Relaxed structures from a DFT study of F on O's site in amorphous In-Ga-Zn oxide (In:Ga:Zn = 10:1:1)

They can include metastable forms and reference structures, such as a clean host or a free molecule. Learned potentials proposed many of the starting structures, and made any amorphous part.

A periodic cell (FGa6In60O104Zn6, charge -1), relaxed in HSE06:
177
Lattice="13.3139 0 0 0 13.3139 0 0 0 13.3139" pbc="T T T"
O 12.462 2.124 0.026
In 0.556 4.017 0
O 2.58 4.832 0.058
O 7.869 8.285 0.08
In 6.314 3.469 0.247
In 12.766 7.788 0.183
O 8.36 10.886 0.222
In 6.464 6.828 0.43
O 10.675 8.238 0.414
O 1.832 2.364 0.533
In 6.383 9.85 0.458
O 5.791 11.863 0.729
In 7.981 12.822 0.822
O 12.853 5.598 0.895
O 4.64 2.415 0.989
In 2.745 9.527 1.045
In 12.843 11.246 0.991
O 9.903 0.188 1.138
O 4.857 8.444 1.056
O 4.98 5.546 1.163
In 0.432 0.985 1.251
In 2.995 6.452 1.342
In 9.42 9.551 1.274
Ga 8.628 4.725 1.646
O 9.616 3.084 1.668
O 10.21 5.678 1.713
In 2.968 3.375 2.039
O 1.15 10.525 1.995
O 11.174 10.638 2.136
O 7.033 3.633 2.247
O 6.941 0.406 2.386
O 7.583 6.266 2.36
O 12.712 7.907 2.447
O 12.737 12.975 2.386
O 2.68 8.071 2.623
O 6.411 9.923 2.72
In 5.249 12.029 2.7
O 2.221 5.17 2.82
O 3.642 10.644 2.783
In 5.654 1.992 2.88
In 11.906 5.793 2.943
In 10.716 12.658 2.969
O 4.195 0.475 3.136
In 5.891 5.227 3.16
O 9.177 8.984 3.243
O 1.6 1.984 3.256
Ga 10.377 2.837 3.295
O 12.088 3.578 3.265
In 4.76 8.716 3.323
O 4.447 3.665 3.517
In 11.287 9.011 3.546
O 8.83 11.857 3.51
Ga 1.976 10.855 3.612
In 1.049 7.734 3.879
O 10.005 1.186 4.013
O 4.728 6.718 4
In 8.451 6.984 4.093
Ga 2.794 0.857 4.216
In 7.829 0.184 4.35
O 10.505 6.951 4.322
In 7.756 10.261 4.336
O 1.876 12.528 4.439
O 6.24 12.001 4.539
In 0.257 3.083 4.609
O 9.604 3.94 4.59
O 13.133 6.209 4.584
O 6.69 1.972 4.75
In 3.289 5.285 4.715
O 1.171 9.666 4.772
O 7.09 5.408 4.995
O 11.483 12.344 4.972
Zn 7.779 3.577 5.192
O 4.507 9.618 5.239
O 7.478 8.359 5.282
In 0.091 12.714 5.431
O 2.235 6.999 5.522
O 11.673 9.293 5.534
O 1.708 4.174 5.561
O 3.4 1.607 5.739
O 12.998 1.413 5.801
In 10.555 0.613 6.035
Ga 10.632 4.21 6.123
O 8.598 0.104 6.281
O 12.453 4.048 6.321
O 4.447 4.258 6.269
In 10.909 7.514 6.325
In 5.359 11.301 6.263
In 5.368 2.008 6.436
In 3.386 8.475 6.493
In 0.627 5.768 6.585
O 7.35 10.655 6.689
In 0.024 9.464 6.786
Zn 2.796 3.172 6.87
In 5.981 5.482 6.871
O 9.978 5.718 6.869
O 10.283 2.623 7.054
O 7.044 3.399 7.074
O 0.436 11.578 7.154
O 5.817 13.286 7.154
O 12.768 7.405 7.336
In 7.455 8.62 7.336
O 4.642 7.145 7.48
In 12.534 2.304 7.723
O 9.513 8.394 7.74
O 1.87 9.217 7.662
O 11.415 0.277 7.902
O 4.263 10.681 7.887
In 7.846 12.428 7.92
O 2.149 5.674 8.112
O 7.364 6.456 8.107
O 1.276 2.887 8.165
O 4.293 2.172 8.305
In 8.591 2.86 8.351
In 2.236 11.126 8.443
Zn 12.28 11.967 8.402
O 2.776 13.114 8.351
In 9.394 6.329 8.816
O 12.039 9.972 8.763
Ga 3.522 6.642 8.974
Zn 10.082 9.804 8.997
In 4.807 13.158 8.985
O 12.725 5.111 9.056
O 8.507 0.939 9.152
In 2.212 1.501 9.326
O 6.732 8.835 9.277
O 9.309 11.625 9.253
O 9.693 4.248 9.53
O 4.921 5.394 9.541
In 12.051 7.025 9.509
O 6.543 11.852 9.478
Zn 10.327 0.057 9.729
O 12.3 2.125 9.751
In 1.374 4.599 9.752
In 5.134 10.076 9.787
In 5.087 3.264 9.851
O 3.791 8.398 9.884
O 7.207 3.307 10.033
In 6.407 6.924 10.033
O 1.403 10.636 10.337
O 12.131 12.297 10.353
In 11.634 3.928 10.468
F 0.289 8.151 10.503
O 3.993 11.793 10.465
O 2.915 3.089 10.595
O 5.358 1.071 10.691
O 2.503 6.277 10.658
O 8.393 6.438 10.8
In 12.675 10.338 10.764
In 7.465 1.289 10.923
O 9.55 9.54 10.902
O 1.374 0.622 10.951
In 8.052 11.018 10.998
In 2.292 8.607 11.302
In 12.644 0.762 11.445
O 0.185 4.162 11.383
In 8.511 4.338 11.404
O 10.505 0.934 11.505
O 6.141 10.35 11.71
O 11.502 6.733 11.803
In 2.142 12.12 11.769
In 3.939 5.413 11.853
O 5.507 6.764 11.89
O 5.02 3.63 11.957
In 9.589 7.808 11.996
O 7.45 12.871 12.04
In 5.281 12.396 12.061
O 10.431 3.943 12.219
In 3.481 2.038 12.434
O 2.943 10.27 12.507
O 7.961 2.43 12.601
O 12.847 9.808 12.733
O 3.553 0.032 12.768
O 0.383 12.713 13.056
In 10.216 1.959 13.293
O 7.748 5.064 13.276
Zn 11.067 5.44 13.298
O 1.733 7.816 13.271
